Relaxed structures from a DFT study of the reaction O-H* + Ir(MeCp)(chd) → O-Ir(chd)* + MeCpH (first ligand exchange; chd = 1,3-cyclohexadiene) on α-cristobalite SiO2(101) with 4.9 single silanols per nm²

They can include metastable forms and reference structures, such as a clean host or a free molecule. Learned potentials proposed many of the starting structures, and made any amorphous part.

A slab (C6H23IrO64Si32), relaxed in r2SCAN+rVV10 with the first 40 atoms held:
126
Lattice="12.8567 0 0 -2.0524 12.6918 0 0 0 27.5" pbc="T T F"
H 7.08 2.814 6
H 3.353 5.987 6
H -0.375 9.16 6
H 8.755 12.333 6
H 1.73 0.184 6.474
H 10.859 3.357 6.474
H 7.132 6.53 6.474
H 3.405 9.703 6.474
O 5.86 1.102 7.332
O 2.133 4.275 7.332
O 11.262 7.448 7.332
O 7.535 10.621 7.332
Si 6.589 2.542 7.355
Si 2.862 5.715 7.355
Si -0.866 8.888 7.355
Si 8.264 12.061 7.355
Si 2.254 0.294 7.843
O 9.266 0.518 7.774
Si 11.383 3.467 7.843
O 5.539 3.691 7.774
Si 7.656 6.64 7.843
O 1.812 6.864 7.774
Si 3.929 9.813 7.843
O 10.942 10.037 7.774
O 0 2.816 7.898
O 9.129 5.989 7.898
O 5.402 9.162 7.898
O 1.675 12.335 7.898
Si 5.232 0.017 8.345
O 2.383 1.84 8.29
Si 1.505 3.19 8.345
O 11.512 5.013 8.29
Si 10.634 6.363 8.345
O 7.785 8.186 8.29
Si 6.907 9.536 8.345
O 4.058 11.358 8.29
O 7.806 2.577 8.414
O 4.078 5.75 8.414
O 0.351 8.923 8.414
O 9.48 12.096 8.414
Si 10.775 11.238 8.848
Si 9.107 1.72 8.853
O 10.408 2.677 8.864
Si 5.377 4.892 8.855
O 6.681 5.846 8.864
Si 1.649 8.067 8.856
O 2.955 9.017 8.864
O -0.775 12.188 8.867
O 5.271 0.639 9.833
O 1.534 3.822 9.828
O 10.67 7.005 9.822
O 6.923 10.165 9.83
O 10.52 10.663 10.334
O 8.937 1.155 10.356
O 5.184 4.326 10.357
O 1.446 7.516 10.362
O 0.123 2.115 11.242
O 9.213 5.315 11.203
O 1.781 11.644 11.238
Si 4.62 0.367 11.283
Si 0.885 3.544 11.273
Si 9.995 6.731 11.254
O 5.491 8.496 11.267
Si 6.272 9.917 11.282
O 3.599 1.576 11.617
O -0.151 4.734 11.623
O 8.968 7.924 11.602
O 5.26 11.122 11.635
Si 11.058 10.824 11.849
Si 9.416 1.362 11.89
Si 5.664 4.518 11.893
Si 1.922 7.703 11.9
O -0.329 10.18 11.961
O 10.888 0.748 12.138
O 7.143 3.917 12.117
O 3.394 7.081 12.114
O 9.533 2.927 12.278
O 5.766 6.079 12.297
O 2.03 9.252 12.344
O -1.663 12.377 12.276
O 5.771 0.378 12.418
Si 12.443 1.083 12.38
O 2.046 3.568 12.398
Si 8.687 4.297 12.357
O 11.151 6.732 12.387
Si 4.934 7.461 12.389
O 7.448 9.923 12.394
Si 1.176 10.629 12.356
Si -0.382 5.875 12.748
Si 8.756 9.047 12.75
O 8.361 0.594 12.834
Si 3.368 2.702 12.756
O 4.631 3.709 12.841
O 0.88 6.882 12.835
O 10.04 10.031 12.832
Si 5.069 12.25 12.79
O -0.172 1.76 13.845
O 8.899 5.022 13.807
O 1.264 11.406 13.773
O 5.082 8.143 13.861
H 0.741 1.73 14.165
O 3.024 1.983 14.178
H 9.791 4.955 14.173
O -0.718 5.178 14.184
H 8.69 7.389 14.244
H 5.98 8.236 14.203
O 8.456 8.323 14.177
H 3.408 1.109 14.32
H -0.357 4.297 14.336
H 4.57 10.695 14.303
O 4.964 11.571 14.254
H -1.275 8.162 14.611
H 10.729 10.341 15.326
H 0.766 7.41 15.374
Ir 0.557 10.772 15.438
C -1.148 8.396 15.67
C -1.277 9.892 15.832
C 0.228 7.931 16.167
H 10.887 7.901 16.2
C 1.042 9.127 16.606
H 2.107 8.95 16.733
H 0.144 7.227 17.003
C -0.82 10.555 17.025
C 0.462 10.135 17.451
H -1.303 11.424 17.453
H 1.007 10.671 18.219

A slab (C6H23IrO64Si32), relaxed in r2SCAN+rVV10 with the first 40 atoms held:
126
Lattice="12.8567 0 0 -2.0524 12.6918 0 0 0 27.5" pbc="T T F"
H 7.08 2.814 6
H 3.353 5.987 6
H -0.375 9.16 6
H 8.755 12.333 6
H 1.73 0.184 6.474
H 10.859 3.357 6.474
H 7.132 6.53 6.474
H 3.405 9.703 6.474
O 5.86 1.102 7.332
O 2.133 4.275 7.332
O 11.262 7.448 7.332
O 7.535 10.621 7.332
Si 6.589 2.542 7.355
Si 2.862 5.715 7.355
Si -0.866 8.888 7.355
Si 8.264 12.061 7.355
Si 2.254 0.294 7.843
O 9.266 0.518 7.774
Si 11.383 3.467 7.843
O 5.539 3.691 7.774
Si 7.656 6.64 7.843
O 1.812 6.864 7.774
Si 3.929 9.813 7.843
O 10.942 10.037 7.774
O 0 2.816 7.898
O 9.129 5.989 7.898
O 5.402 9.162 7.898
O 1.675 12.335 7.898
Si 5.232 0.017 8.345
O 2.383 1.84 8.29
Si 1.505 3.19 8.345
O 11.512 5.013 8.29
Si 10.634 6.363 8.345
O 7.785 8.186 8.29
Si 6.907 9.536 8.345
O 4.058 11.358 8.29
O 7.806 2.577 8.414
O 4.078 5.75 8.414
O 0.351 8.923 8.414
O 9.48 12.096 8.414
Si 10.779 11.24 8.849
Si 9.105 1.718 8.852
O 10.408 2.674 8.864
Si 5.376 4.892 8.857
O 6.68 5.846 8.865
Si 1.648 8.066 8.853
O 2.954 9.017 8.865
O -0.773 12.192 8.864
O 5.273 0.653 9.823
O 1.548 3.83 9.825
O 10.637 6.992 9.832
O 6.934 10.158 9.832
O 8.921 1.134 10.347
O 10.575 10.675 10.346
O 5.172 4.335 10.361
O 1.425 7.515 10.356
O 0.089 2.15 11.209
O 1.809 11.633 11.23
Si 4.622 0.373 11.264
Si 0.879 3.563 11.262
O 9.207 5.347 11.3
Si 9.998 6.76 11.295
O 5.494 8.497 11.281
Si 6.292 9.909 11.286
O 3.577 1.558 11.603
O -0.135 4.765 11.61
O 5.269 11.115 11.62
O 8.999 7.976 11.652
Si 9.41 1.347 11.877
Si 5.657 4.508 11.898
Si 1.937 7.673 11.883
Si 11.087 10.878 11.867
O 3.409 7.043 12.039
O 10.886 0.734 12.11
O 7.129 3.884 12.098
O -0.298 10.242 12.051
O 9.519 2.911 12.25
O 5.761 6.061 12.335
O 2.069 9.229 12.325
O -1.627 12.442 12.256
O 5.777 0.398 12.392
Si 12.428 1.117 12.351
O 2.032 3.544 12.4
Si 8.665 4.276 12.395
O 11.186 6.762 12.392
Si 4.935 7.445 12.386
O 7.452 9.927 12.408
Si 1.235 10.612 12.354
Si 3.358 2.685 12.745
O 8.374 0.557 12.834
O 4.618 3.69 12.838
Si -0.366 5.886 12.759
O 0.91 6.879 12.847
Si 8.796 9.109 12.8
O 10.056 10.12 12.844
Si 5.059 12.238 12.768
O -0.219 1.821 13.812
O 1.364 11.34 13.815
O 8.785 4.885 13.893
O 5.141 8.062 13.877
H 4.963 8.998 14.025
H 3.288 0.989 14.173
H 0.685 1.793 14.153
O 3.057 1.928 14.165
H -0.461 4.22 14.244
H 9.666 5.118 14.21
O -0.683 5.156 14.177
O 4.8 11.474 14.177
O 8.669 8.471 14.279
H 2.202 11.224 14.287
H 7.901 7.919 14.449
Ir 4.178 12.427 15.731
H 1.463 12.401 16.169
H 4.661 1.92 16.524
C 2.366 12.414 16.775
C 5.05 0.998 16.94
H 2.095 10.412 17.449
C 6.361 0.912 17.472
H 7.023 1.769 17.479
C 4.738 12.255 17.721
C 2.414 11.369 17.866
H 5.805 12.113 17.873
H 4.241 10.263 18.275
C 3.84 11.266 18.427
H 1.686 11.628 18.642
H 3.871 11.456 19.505
